Relaxed structures from a DFT study of these cases:
- (cyclopentadienyl)tris(dimethylamido)hafnium adsorbed on a full inhibitor layer of diethyl sulfide (bound by Et2S → C2H5S* + C2H5*; 2.7 per nm²) on bare W(110)
- the reaction HfCp(NMe2)3 → C11H22HfN3* + H* (by C-H scission; HfCp(NMe2)3 = (cyclopentadienyl)tris(dimethylamido)hafnium) at a full inhibitor layer of diethyl sulfide (bound by Et2S → C2H5S* + C2H5*; 2.7 per nm²) on bare W(110)
- the reaction [C2H5S]* + HfCp(NMe2)3 → NMe2* + [C2H5S]Hf(C5H5)(NMe2)2 (HfCp(NMe2)3 = (cyclopentadienyl)tris(dimethylamido)hafnium) at a full inhibitor layer of diethyl sulfide (bound by Et2S → C2H5S* + C2H5*; 2.7 per nm²) on bare W(110)
- the reaction HfCp(NMe2)3 → Hf(C5H5)(NMe2)2* + NMe2* (HfCp(NMe2)3 = (cyclopentadienyl)tris(dimethylamido)hafnium) at a full inhibitor layer of diethyl sulfide (bound by Et2S → C2H5S* + C2H5*; 2.7 per nm²) on bare W(110)
- (cyclopentadienyl)tris(dimethylamido)hafnium adsorbed on a full inhibitor layer of diethyl sulfide (bound by Et2S → C2H5S* + C2H5*; 2.7 per nm²), less one molecule per cell, on bare W(110)
- the reaction HfCp(NMe2)3 → C11H22HfN3* + H* (by C-H scission; HfCp(NMe2)3 = (cyclopentadienyl)tris(dimethylamido)hafnium) at a full inhibitor layer of diethyl sulfide (bound by Et2S → C2H5S* + C2H5*; 2.7 per nm²), less one molecule per cell, on bare W(110)

They can include metastable forms and reference structures, such as a clean host or a free molecule. Learned potentials proposed many of the starting structures, and made any amorphous part.

A slab (C27H63HfN3S4W84), relaxed in r2SCAN+rVV10 with the first 42 atoms held:
182
Lattice="12.9382 0 0 -5.9863 11.47 0 0 0 30" pbc="T T F"
W 3.862 0.273 6
W 11.586 0.819 6
W 6.373 1.365 6
W 1.159 1.912 6
W 8.883 2.458 6
W 3.669 3.004 6
W -1.545 3.55 6
W 6.179 4.096 6
W 0.965 4.643 6
W 8.69 5.189 6
W 3.476 5.735 6
W -1.738 6.281 6
W 5.986 6.827 6
W 0.772 7.374 6
W 8.497 7.92 6
W 3.283 8.466 6
W -1.931 9.012 6
W 5.793 9.558 6
W 0.579 10.104 6
W -4.635 10.651 6
W 3.09 11.197 6
W 0 0 8.235
W 7.724 0.546 8.235
W 2.51 1.092 8.235
W 10.235 1.639 8.235
W 5.021 2.185 8.235
W -0.193 2.731 8.235
W 7.531 3.277 8.235
W 2.317 3.823 8.235
W 10.042 4.37 8.235
W 4.828 4.916 8.235
W -0.386 5.462 8.235
W 7.338 6.008 8.235
W 2.124 6.554 8.235
W -3.09 7.101 8.235
W 4.635 7.647 8.235
W -0.579 8.193 8.235
W 7.145 8.739 8.235
W 1.931 9.285 8.235
W -3.283 9.832 8.235
W 4.441 10.378 8.235
W -0.772 10.924 8.235
W 3.65 3.015 10.447
W -4.63 10.641 10.447
W 3.872 0.272 10.48
W 11.582 0.82 10.467
W 6.367 1.356 10.473
W 1.153 1.9 10.471
W 8.877 2.461 10.475
W -1.556 3.548 10.466
W 6.188 4.086 10.462
W 0.971 4.642 10.472
W 8.692 5.181 10.49
W 3.471 5.736 10.478
W -1.741 6.283 10.468
W 5.992 6.822 10.487
W 0.761 7.373 10.459
W 8.493 7.925 10.474
W 3.277 8.452 10.496
W -1.938 9.03 10.465
W 5.805 9.56 10.472
W 0.591 10.109 10.474
W 3.1 11.184 10.451
W 7.689 0.524 12.595
W 2.444 1.113 12.626
W 4.976 2.21 12.617
W -0.174 2.727 12.633
W 4.794 4.884 12.634
W -3.008 7.098 12.638
W -0.529 8.201 12.578
W 4.423 10.317 12.638
W 6.948 11.389 12.646
W 10.275 1.645 12.662
W 7.537 3.311 12.706
W 2.269 3.781 12.689
W 10.005 4.297 12.685
W -0.392 5.417 12.666
W 7.318 5.996 12.667
W 2.069 6.516 12.725
W 4.647 7.688 12.653
W 7.194 8.682 12.708
W 1.916 9.311 12.711
W -3.241 9.815 12.664
W -0.864 10.934 12.775
S 11.333 0.227 14.438
S 6.57 1.708 14.363
C 1.516 2.533 14.425
S -2.079 5.759 14.445
S 3.809 6.184 14.406
C 0.982 8.117 14.446
H 1.853 1.452 14.585
H 0.398 2.427 14.624
C 7.026 7.469 14.639
H -2.887 9.661 14.648
H 7.176 6.334 14.689
H -0.114 8.074 14.686
H 2.412 9.86 14.667
C -1.927 10.282 14.705
H 1.313 7.12 14.801
H 5.999 7.549 15.011
C 1.656 9.225 15.245
H -1.301 9.499 15.15
H 4.009 0.891 15.455
H -3.94 7.828 15.512
H 3.128 3.36 15.624
H 0.934 9.95 15.621
C 2.039 3.282 15.662
H 1.621 4.292 15.699
C 7.95 8.04 15.726
H 10.874 3.132 15.837
H 7.849 9.128 15.787
C -2.21 11.347 15.786
H 9.24 5.032 16.028
H 5.436 9.886 15.988
H 8.851 1.422 16.136
C -2.623 5.191 16.138
H 2.261 8.826 16.066
C 5.205 10.943 16.14
H -3.266 11.338 16.08
C 6.729 1.783 16.221
H 8.405 3.118 16.208
C 3.921 6.479 16.258
H 4.157 7.538 16.374
H 4.159 11.044 16.433
H 6.004 2.533 16.546
C -1.878 3.942 16.546
H 5.947 5.751 16.459
H 6.416 0.801 16.582
C 8.151 2.128 16.589
H 1.764 2.759 16.587
H -0.799 4.12 16.571
H 0.232 0.074 16.74
H 4.706 4.528 16.733
H 2.918 6.291 16.65
H 7.705 7.626 16.715
H -1.626 11.144 16.692
H -2.444 6.029 16.811
C 4.959 5.578 16.887
H 0.27 6.333 16.931
C 12.142 0.148 17.104
H 11.898 1.206 17.221
H -0.143 8.964 17.17
H 10.743 3.621 17.543
H 8.289 2.115 17.674
H 2.327 10.702 17.66
C -0.198 6.825 17.773
C -0.43 8.214 17.889
H 5.007 5.768 17.963
H 4.274 9.207 18.074
H 6.109 11.143 18.088
H 1.436 4.729 18.177
H 3.111 4.311 18.534
C 2.01 10.458 18.686
H 0.926 10.58 18.737
C -0.724 6.197 18.932
C 2.159 4.628 18.983
H -0.701 5.139 19.147
C -1.08 8.45 19.12
C 3.852 8.995 19.068
N 2.407 9.123 19.076
H 4.156 7.983 19.344
H 2.459 11.217 19.345
H -1.382 9.412 19.508
H 1.828 3.803 19.635
N 2.307 5.863 19.724
Hf 1.214 7.602 19.74
C -1.268 7.2 19.763
H 4.323 9.697 19.773
H 4.32 5.482 20.275
C 3.343 5.701 20.734
H -1.732 7.046 20.726
H 3.448 6.602 21.34
H 3.113 4.864 21.411
N 1.209 8.031 21.736
H 1.988 9.972 21.677
H 0.426 6.128 22.172
C 1.559 9.27 22.393
C 0.657 7.074 22.671
H 0.685 9.75 22.862
H -0.269 7.438 23.145
H 2.298 9.104 23.192
H 1.368 6.849 23.48

A slab (C27H63HfN3S4W84), relaxed in r2SCAN+rVV10 with the first 42 atoms held:
182
Lattice="12.9382 0 0 -5.9863 11.47 0 0 0 30" pbc="T T F"
W 3.862 0.273 6
W 11.586 0.819 6
W 6.373 1.365 6
W 1.159 1.912 6
W 8.883 2.458 6
W 3.669 3.004 6
W -1.545 3.55 6
W 6.179 4.096 6
W 0.965 4.643 6
W 8.69 5.189 6
W 3.476 5.735 6
W -1.738 6.281 6
W 5.986 6.827 6
W 0.772 7.374 6
W 8.497 7.92 6
W 3.283 8.466 6
W -1.931 9.012 6
W 5.793 9.558 6
W 0.579 10.104 6
W -4.635 10.651 6
W 3.09 11.197 6
W 0 0 8.235
W 7.724 0.546 8.235
W 2.51 1.092 8.235
W 10.235 1.639 8.235
W 5.021 2.185 8.235
W -0.193 2.731 8.235
W 7.531 3.277 8.235
W 2.317 3.823 8.235
W 10.042 4.37 8.235
W 4.828 4.916 8.235
W -0.386 5.462 8.235
W 7.338 6.008 8.235
W 2.124 6.554 8.235
W -3.09 7.101 8.235
W 4.635 7.647 8.235
W -0.579 8.193 8.235
W 7.145 8.739 8.235
W 1.931 9.285 8.235
W -3.283 9.832 8.235
W 4.441 10.378 8.235
W -0.772 10.924 8.235
W 3.652 3.01 10.449
W -4.629 10.638 10.446
W 3.871 0.272 10.474
W 11.581 0.819 10.467
W 6.365 1.355 10.476
W 1.154 1.899 10.471
W 8.876 2.462 10.469
W -1.555 3.547 10.467
W 6.185 4.087 10.461
W 0.972 4.642 10.473
W 8.694 5.186 10.481
W 3.472 5.737 10.478
W -1.739 6.283 10.469
W 5.992 6.825 10.487
W 0.761 7.374 10.461
W 8.493 7.924 10.478
W 3.276 8.455 10.499
W -1.939 9.027 10.463
W 5.802 9.563 10.476
W 0.591 10.107 10.472
W 3.092 11.189 10.464
W 7.673 0.528 12.614
W 2.456 1.111 12.626
W 4.979 2.199 12.631
W -0.165 2.729 12.637
W 4.794 4.891 12.632
W -3.013 7.092 12.641
W -0.535 8.195 12.579
W 6.948 11.39 12.639
W 10.279 1.651 12.657
W 7.547 3.318 12.67
W 2.275 3.78 12.685
W 10.009 4.301 12.679
W -0.389 5.414 12.667
W 7.318 5.998 12.664
W 2.072 6.512 12.725
W 4.644 7.693 12.655
W 7.19 8.68 12.718
W 1.912 9.316 12.714
W -3.252 9.814 12.662
W 4.42 10.317 12.656
W -0.862 10.916 12.752
S 11.342 0.242 14.423
S 6.597 1.832 14.392
C 1.535 2.524 14.42
S 3.815 6.2 14.409
C 0.986 8.11 14.438
S -2.067 5.75 14.461
H 1.867 1.439 14.581
H 0.421 2.422 14.63
H 7.169 6.312 14.69
C 7.047 7.451 14.651
H -0.106 8.052 14.685
H -2.952 9.872 14.667
H 2.395 9.876 14.655
C -1.869 10.247 14.695
H 1.331 7.115 14.793
H 6.025 7.55 15.032
H -1.396 9.35 15.113
C 1.647 9.226 15.233
H 3.735 0.799 15.479
H -3.898 7.807 15.485
C 2.078 3.277 15.645
H 3.168 3.341 15.597
H 0.918 9.941 15.614
H 1.672 4.291 15.679
C 7.994 7.993 15.731
H 11.138 3.082 15.778
H 7.876 9.076 15.834
C -1.88 11.3 15.816
H 9.012 2.179 15.975
H 9.29 4.758 15.966
H 2.263 8.833 16.046
C 6.885 2.42 16.148
H 6.862 3.509 16.08
C -2.606 5.049 16.117
H 5.364 10.059 16.151
C 5.381 11.15 16.205
H -0.86 11.461 16.181
C 3.85 6.503 16.263
H 4.047 7.569 16.382
H -5.422 11.39 16.35
C -1.723 3.889 16.512
C 8.202 1.878 16.643
H 1.805 2.763 16.575
H -0.673 4.189 16.563
H 5.891 5.883 16.601
H 2.838 6.285 16.612
H 10.44 0.04 16.653
H 8.18 0.786 16.665
H 6.027 2.072 16.73
H 7.78 7.542 16.711
H -2.484 10.967 16.67
H 4.706 4.583 16.755
H -2.551 5.881 16.822
C 12.603 0.211 16.899
C 4.886 5.642 16.947
H 0.13 6.415 16.931
H -0.358 1.301 16.96
H -0.044 9.059 17.265
H 10.92 3.501 17.492
H 8.421 2.239 17.653
H 2.816 10.412 17.654
C -0.264 6.915 17.806
H 6.688 11.282 17.915
H 4.84 5.808 18.027
C -0.364 8.314 17.975
H 1.273 4.72 18.086
H 4.544 8.82 18.32
H 2.927 4.184 18.379
H 1.283 10.474 18.542
C 2.349 10.262 18.639
C 1.999 4.51 18.869
C -0.801 6.297 18.963
H -0.864 5.235 19.144
N 2.586 8.926 19.133
C -0.945 8.566 19.238
C 4.012 8.695 19.277
H 2.78 11.022 19.31
H 1.63 3.65 19.452
H 4.215 7.685 19.637
N 2.224 5.667 19.71
H -1.142 9.538 19.667
C -1.222 7.317 19.847
Hf 1.278 7.49 19.768
H 4.462 9.405 19.988
H 4.196 5.09 20.237
C 3.233 5.346 20.707
H -1.662 7.172 20.822
H 2.934 4.476 21.312
H 3.398 6.185 21.385
H 2.255 9.759 21.733
N 1.366 7.866 21.77
H 0.473 6.007 22.178
C 1.8 9.069 22.445
C 0.774 6.923 22.695
H 0.964 9.588 22.94
H -0.116 7.334 23.198
H 2.542 8.843 23.226
H 1.486 6.633 23.482

A slab (C27H63HfN3S4W84), relaxed in r2SCAN+rVV10 with the first 42 atoms held:
182
Lattice="12.9382 0 0 -5.9863 11.47 0 0 0 30" pbc="T T F"
W 3.862 0.273 6
W 11.586 0.819 6
W 6.373 1.365 6
W 1.159 1.912 6
W 8.883 2.458 6
W 3.669 3.004 6
W -1.545 3.55 6
W 6.179 4.096 6
W 0.965 4.643 6
W 8.69 5.189 6
W 3.476 5.735 6
W -1.738 6.281 6
W 5.986 6.827 6
W 0.772 7.374 6
W 8.497 7.92 6
W 3.283 8.466 6
W -1.931 9.012 6
W 5.793 9.558 6
W 0.579 10.104 6
W -4.635 10.651 6
W 3.09 11.197 6
W 0 0 8.235
W 7.724 0.546 8.235
W 2.51 1.092 8.235
W 10.235 1.639 8.235
W 5.021 2.185 8.235
W -0.193 2.731 8.235
W 7.531 3.277 8.235
W 2.317 3.823 8.235
W 10.042 4.37 8.235
W 4.828 4.916 8.235
W -0.386 5.462 8.235
W 7.338 6.008 8.235
W 2.124 6.554 8.235
W -3.09 7.101 8.235
W 4.635 7.647 8.235
W -0.579 8.193 8.235
W 7.145 8.739 8.235
W 1.931 9.285 8.235
W -3.283 9.832 8.235
W 4.441 10.378 8.235
W -0.772 10.924 8.235
W 11.599 0.808 10.447
W 0.769 7.368 10.449
W 3.876 0.28 10.492
W 6.362 1.372 10.493
W 1.164 1.895 10.469
W 8.886 2.463 10.475
W 3.671 3.004 10.499
W -1.551 3.55 10.452
W 6.168 4.088 10.458
W 0.987 4.634 10.46
W 8.693 5.185 10.471
W 3.469 5.732 10.477
W -1.737 6.274 10.457
W 5.984 6.833 10.477
W 8.491 7.931 10.467
W 3.272 8.467 10.489
W -1.947 9.019 10.459
W 5.799 9.568 10.474
W 0.582 10.11 10.472
W -4.636 10.635 10.457
W 3.081 11.202 10.476
W -0.507 8.182 12.546
W 7.658 0.512 12.642
W 2.46 1.099 12.631
W 10.252 1.689 12.616
W -0.215 2.698 12.611
W 7.549 3.339 12.64
W -0.375 5.418 12.637
W 7.356 6.037 12.63
W -2.992 7.1 12.621
W 4.663 7.749 12.629
W 2.254 3.769 12.706
W 10.039 4.36 12.706
W 4.758 4.941 12.654
W 2.105 6.517 12.732
W 7.224 8.672 12.726
W 1.945 9.321 12.711
W -3.229 9.8 12.694
W 4.457 10.358 12.667
W -0.822 10.971 12.684
W 6.942 11.382 12.675
W 4.965 2.2 12.871
H 5.879 3.669 13.62
C 1.374 2.458 14.345
S 8.595 1.92 14.382
S -1.954 5.798 14.426
S 3.868 6.331 14.422
C 1.009 8.097 14.387
H 1.751 1.428 14.615
H 0.272 2.373 14.616
H 7.29 6.172 14.614
H 2.433 9.86 14.619
H 2.799 4.096 14.742
H 1.294 7.058 14.696
C 7.176 7.315 14.654
H -0.079 8.113 14.659
C -2.119 10.146 14.659
S 5.504 11.383 14.681
H -1.145 10.714 14.779
H 6.159 7.377 15.046
H -1.849 9.135 14.984
H 6.022 1.372 15.106
C 1.768 9.123 15.209
C 5.126 2.003 15.252
C 2.004 3.491 15.258
H 5.776 4.706 15.317
H -3.763 7.73 15.445
H -4.119 10.388 15.456
H 4.324 1.327 15.557
H 1.26 4.191 15.638
H 2.867 0.327 15.7
H 7.201 3.789 15.734
H 5.871 9.214 15.702
C -3.104 10.708 15.69
C 8.136 7.712 15.777
H 1.096 9.774 15.762
H 2.493 8.65 15.872
H 2.573 3.041 16.077
C 6.201 4.068 16.098
C 5.512 10.166 16.085
H 8.787 0.359 16.18
C 8.587 1.432 16.189
H 7.899 8.707 16.155
C -2.039 5.455 16.254
C 3.582 6.115 16.281
H 4.456 10.052 16.342
N 5.347 2.936 16.367
H -1.599 4.464 16.374
H 2.51 6.278 16.411
H 7.57 1.615 16.542
H 10.613 2.074 16.538
H 3.801 5.06 16.46
H 9.837 5.419 16.504
H 8.056 7.022 16.631
H -0.245 6.561 16.731
H -2.863 10.377 16.707
H 0.131 11.382 16.685
H -1.735 7.509 16.858
H 4.228 8.074 16.946
C 9.619 2.21 16.97
H 9.384 3.274 16.963
H 6.324 4.682 16.989
C -1.296 6.523 17.029
H -5.586 10.834 16.998
H 5.472 6.834 17.059
C 4.403 7.022 17.165
H -0.726 9.93 17.212
C 6.308 10.675 17.268
H 0.967 1.914 17.397
H 11.896 0.154 17.633
C -0.256 10.862 17.563
H 2.111 0.679 17.939
H 9.642 1.873 18.012
H 1.356 4.233 17.975
H -1.338 6.313 18.101
H 6.277 9.955 18.092
C 1.673 1.643 18.2
Hf 4.729 2.262 18.228
H 4.127 6.854 18.212
H 0.598 10.571 18.2
N 4.785 0.224 18.262
N 2.7 2.65 18.371
H 7.62 3.57 18.462
C 2.098 3.914 18.726
H 2.845 4.708 18.799
H -2.346 10.102 19.033
H 1.075 1.51 19.117
C 6.813 3.367 19.148
H 5.591 5.233 19.061
C -1.794 10.99 19.379
C 5.739 4.24 19.459
H 1.567 3.861 19.691
H 3.481 0.154 19.914
H 7.285 1.313 19.866
C 6.645 2.183 19.899
H -1.037 10.643 20.102
C 4.908 3.587 20.397
C 5.466 2.318 20.666
H 4.001 3.98 20.828
H 5.049 1.57 21.323

A slab (C27H63HfN3S4W84), relaxed in r2SCAN+rVV10 with the first 42 atoms held:
182
Lattice="12.9382 0 0 -5.9863 11.47 0 0 0 30" pbc="T T F"
W 3.862 0.273 6
W 11.586 0.819 6
W 6.373 1.365 6
W 1.159 1.912 6
W 8.883 2.458 6
W 3.669 3.004 6
W -1.545 3.55 6
W 6.179 4.096 6
W 0.965 4.643 6
W 8.69 5.189 6
W 3.476 5.735 6
W -1.738 6.281 6
W 5.986 6.827 6
W 0.772 7.374 6
W 8.497 7.92 6
W 3.283 8.466 6
W -1.931 9.012 6
W 5.793 9.558 6
W 0.579 10.104 6
W -4.635 10.651 6
W 3.09 11.197 6
W 0 0 8.235
W 7.724 0.546 8.235
W 2.51 1.092 8.235
W 10.235 1.639 8.235
W 5.021 2.185 8.235
W -0.193 2.731 8.235
W 7.531 3.277 8.235
W 2.317 3.823 8.235
W 10.042 4.37 8.235
W 4.828 4.916 8.235
W -0.386 5.462 8.235
W 7.338 6.008 8.235
W 2.124 6.554 8.235
W -3.09 7.101 8.235
W 4.635 7.647 8.235
W -0.579 8.193 8.235
W 7.145 8.739 8.235
W 1.931 9.285 8.235
W -3.283 9.832 8.235
W 4.441 10.378 8.235
W -0.772 10.924 8.235
W -4.635 10.634 10.449
W 3.859 0.255 10.459
W 11.578 0.823 10.468
W 6.369 1.368 10.488
W 1.156 1.894 10.472
W 8.87 2.467 10.476
W 3.678 3.005 10.481
W -1.555 3.554 10.46
W 6.19 4.107 10.454
W 0.983 4.636 10.468
W 8.691 5.185 10.48
W 3.474 5.741 10.478
W -1.73 6.283 10.463
W 5.983 6.825 10.492
W 0.767 7.374 10.456
W 8.494 7.925 10.474
W 3.277 8.461 10.499
W -1.945 9.017 10.465
W 5.797 9.562 10.48
W 0.586 10.107 10.471
W 3.081 11.198 10.477
W 2.456 1.115 12.63
W 10.298 1.662 12.625
W 4.957 2.187 12.6
W -0.164 2.732 12.637
W -3.006 7.11 12.632
W -0.52 8.177 12.565
W 6.952 11.388 12.645
W 7.636 0.542 12.681
W 7.581 3.301 12.717
W 2.267 3.777 12.693
W 10.035 4.34 12.662
W 4.787 4.908 12.669
W -0.369 5.41 12.665
W 7.343 6.02 12.655
W 2.097 6.492 12.717
W 4.646 7.713 12.673
W 7.205 8.694 12.701
W 1.919 9.332 12.717
W -3.222 9.81 12.706
W 4.427 10.331 12.655
W -0.824 10.97 12.668
H 5.754 3.576 13.654
S 11.296 0.286 14.417
C 1.501 2.52 14.421
S 3.807 6.235 14.444
C 0.983 8.152 14.436
S -2.003 5.819 14.471
H 1.804 1.438 14.582
H 0.379 2.446 14.625
C 7.057 7.421 14.618
H 2.339 9.994 14.565
H 7.25 6.294 14.688
H -0.109 8.173 14.694
C -2.071 10.275 14.66
H -0.96 10.544 14.686
S 7.819 1.904 14.754
H 1.284 7.137 14.769
H 6.031 7.474 14.983
H -2.032 9.237 15.018
H 5.42 1.784 15.09
C 1.737 9.225 15.196
H -3.923 7.903 15.462
H 3.491 0.73 15.588
C 2.044 3.27 15.648
H 3.136 3.306 15.614
H 9.93 3.94 15.669
H 1.659 4.292 15.668
C 7.957 8.065 15.676
H 7.802 9.148 15.704
C 6.273 1.907 15.774
H 2.516 8.806 15.834
H 1.077 9.875 15.773
H -3.788 11.011 15.776
C -2.702 11.14 15.753
H 6.071 4.05 15.919
C 10.33 4.902 16
C 5.025 11.281 16.196
C 3.582 6.262 16.317
H 5.324 10.233 16.256
H 6.298 1.023 16.418
H 9.512 5.519 16.381
H 3.947 11.37 16.353
H -0.651 4.179 16.53
H 2.553 6.596 16.463
H 1.749 2.773 16.58
C 6.17 3.184 16.582
H 3.654 5.215 16.611
H 4.615 8.137 16.649
H 7.741 7.678 16.682
H -2.317 10.873 16.745
H -0.052 0.61 16.909
H 11.531 1.75 16.985
C -1.464 4.755 16.977
H 5.583 6.701 17.002
C 11.816 0.704 17.115
C 4.579 7.124 17.055
H 5.304 3.145 17.248
H 7.061 3.331 17.198
H -1.069 5.73 17.273
H -2.519 8.329 17.357
H -0.277 9.954 17.475
H -1.797 4.233 17.878
H -4.369 9.941 17.921
H 7.983 1.168 17.997
H 3.83 1.229 18.139
H 4.293 7.192 18.109
H 11.648 0.431 18.16
C 0.425 10.283 18.242
H 1.384 9.76 18.286
C -2.287 8.376 18.436
H -1.234 8.113 18.56
N 6.318 0.104 18.704
H 2.272 1.725 18.824
C 7.551 0.81 18.945
H -2.894 7.594 18.922
C 3.361 1.72 18.997
H 3.692 2.771 18.999
N -2.56 9.686 18.986
C -3.984 9.953 18.952
H 8.313 0.168 19.414
H -4.204 10.928 19.388
H -4.553 9.192 19.512
H 7.377 1.673 19.59
Hf -1.163 10.816 20.021
N 3.702 1.053 20.241
H 0.801 8.473 20.819
H 2.008 1.789 21.261
C 3.105 1.757 21.35
H 3.448 2.803 21.398
C 0.219 9.21 21.352
H 1.641 10.921 21.546
H -1.742 8.193 21.641
C 0.663 10.505 21.733
C -1.117 9.06 21.791
H 3.346 1.281 22.3
C -1.504 10.261 22.43
C -0.4 11.148 22.404
H 5.605 0.682 22.799
H -2.474 10.462 22.86

A slab (C16H40S4W84), relaxed in r2SCAN+rVV10 with the first 42 atoms held:
144
Lattice="12.9382 0 0 -5.9863 11.47 0 0 0 25" pbc="T T F"
W 3.862 0.273 6
W 11.586 0.819 6
W 6.373 1.365 6
W 1.159 1.912 6
W 8.883 2.458 6
W 3.669 3.004 6
W -1.545 3.55 6
W 6.179 4.096 6
W 0.965 4.643 6
W 8.69 5.189 6
W 3.476 5.735 6
W -1.738 6.281 6
W 5.986 6.827 6
W 0.772 7.374 6
W 8.497 7.92 6
W 3.283 8.466 6
W -1.931 9.012 6
W 5.793 9.558 6
W 0.579 10.104 6
W -4.635 10.651 6
W 3.09 11.197 6
W 0 0 8.235
W 7.724 0.546 8.235
W 2.51 1.092 8.235
W 10.235 1.639 8.235
W 5.021 2.185 8.235
W -0.193 2.731 8.235
W 7.531 3.277 8.235
W 2.317 3.823 8.235
W 10.042 4.37 8.235
W 4.828 4.916 8.235
W -0.386 5.462 8.235
W 7.338 6.008 8.235
W 2.124 6.554 8.235
W -3.09 7.101 8.235
W 4.635 7.647 8.235
W -0.579 8.193 8.235
W 7.145 8.739 8.235
W 1.931 9.285 8.235
W -3.283 9.832 8.235
W 4.441 10.378 8.235
W -0.772 10.924 8.235
W 1.17 1.891 10.449
W 3.654 3.026 10.442
W 3.858 0.268 10.497
W 11.589 0.814 10.467
W 6.364 1.364 10.469
W 8.87 2.465 10.464
W -1.544 3.534 10.451
W 6.174 4.084 10.478
W 0.957 4.651 10.468
W 8.687 5.178 10.479
W 3.485 5.741 10.473
W -1.736 6.26 10.49
W 5.973 6.822 10.463
W 0.775 7.374 10.483
W 8.503 7.928 10.479
W 3.277 8.47 10.479
W -1.917 9.02 10.503
W 5.792 9.552 10.471
W 0.579 10.105 10.491
W -4.627 10.64 10.464
W 3.093 11.185 10.456
W -0.025 0.075 12.632
W 7.684 0.506 12.615
W 2.479 1.113 12.617
W 10.206 1.594 12.645
W -0.178 2.768 12.602
W 2.324 3.844 12.589
W 7.357 5.952 12.616
W 2.083 6.555 12.619
W -3.046 7.091 12.635
W 7.163 8.718 12.636
W 4.954 2.198 12.654
W 7.523 3.238 12.685
W 10.036 4.267 12.731
W 4.808 4.923 12.712
W -0.395 5.447 12.705
W 4.703 7.648 12.685
W -0.656 8.2 12.675
W 1.953 9.268 12.712
W 4.436 10.289 12.651
W -0.831 10.907 12.711
W -3.355 9.831 12.773
S 11.231 0.278 14.405
S 6.546 1.753 14.397
C -0.981 4.036 14.419
S 8.979 5.692 14.41
C 1.547 7.97 14.542
C -1.439 9.758 14.506
H -1.155 8.66 14.648
H 7.257 8.778 14.635
H -0.454 3.061 14.654
H -0.12 6.087 14.66
S 4.451 6.246 14.744
C -4.615 9.2 14.674
H -2.528 9.636 14.712
H 2.44 10.013 14.68
H 10.92 3.812 14.756
H 2.003 6.972 14.771
H 0.534 7.888 14.95
H -4.089 8.335 15.082
C -0.354 5.144 15.247
C 2.308 9.053 15.282
H 6.745 6.523 15.444
H -5.162 11.187 15.417
H 3.319 8.74 15.534
H 0.595 4.838 15.686
H 0.157 10.704 15.671
C -4.673 10.276 15.765
C -0.91 10.499 15.751
H -1.425 11.457 15.85
H 6.581 3.5 16.01
H -1.034 5.521 16.014
C 5.803 6.462 15.988
H 8.83 2.259 16.079
C 6.689 2.421 16.135
H -3.669 10.564 16.086
C 11.017 0.059 16.244
H 5.571 8.58 16.185
H 1.769 9.391 16.173
C 9.147 5.45 16.275
H 9.906 4.674 16.382
H 3.959 11.394 16.394
H 5.55 10.607 16.502
H 8.187 5.041 16.591
H 5.791 5.552 16.597
H -2.557 7.201 16.574
H 5.82 2.036 16.673
C 8.004 2.006 16.749
H 11.07 2.175 16.682
H -1.086 9.92 16.666
H 7.739 9.912 16.659
H -0.298 1.372 16.799
C 5.561 7.697 16.828
H 8.026 0.928 16.92
C 11.571 1.254 16.989
C -3.431 6.716 17.018
H 8.686 7.434 17.006
H 4.594 7.657 17.334
H 6.338 7.817 17.59
H 8.164 2.506 17.708
H 11.428 1.132 18.066
H -3.199 6.483 18.061
